Relaxed crystal structures

GeSi2 (I41/amd), relaxed in r2SCAN:
{"group": "I4_1/amd", "origin": 1, "cell": {"a": 3.897, "c": 16.527}, "sites": [["Ge", "4a", 0, 0, 0], ["Si", "8e", 0, 0, 0.3346]]}

GeSi2 (Imma), relaxed in r2SCAN:
{"group": "Imma", "cell": {"a": 3.9, "b": 3.897, "c": 16.542}, "sites": [["Ge", "4e", 0, 0.25, 0.044], ["Si", "4e", 0, 0.25, 0.372], ["Si", "4e", 0, 0.25, 0.7092]]}

Ge5Si (Cmc21), relaxed in r2SCAN:
{"group": "Cmc2_1", "cell": {"a": 11.89, "b": 6.864, "c": 6.551}, "sites": [["Si", "4a", 0, 0.335, 0.065], ["Ge", "8b", 0.3341, 0.3325, 0.0657], ["Ge", "4a", 0, 0.3389, 0.4341], ["Ge", "8b", 0.3361, 0.3306, 0.4421]]}

GeSi2 (Cmcm), relaxed in r2SCAN:
{"group": "Cmcm", "cell": {"a": 11.645, "b": 6.722, "c": 6.419}, "sites": [["Ge", "8f", 0, 0.3267, 0.0585], ["Si", "16h", 0.3301, 0.3365, 0.0651]]}

GeSi2 (Imma), relaxed in r2SCAN:
{"group": "Imma", "cell": {"a": 11.697, "b": 3.897, "c": 5.515}, "sites": [["Ge", "4e", 0, 0.25, 0.1321], ["Si", "8i", 0.3305, 0.25, 0.1217]]}
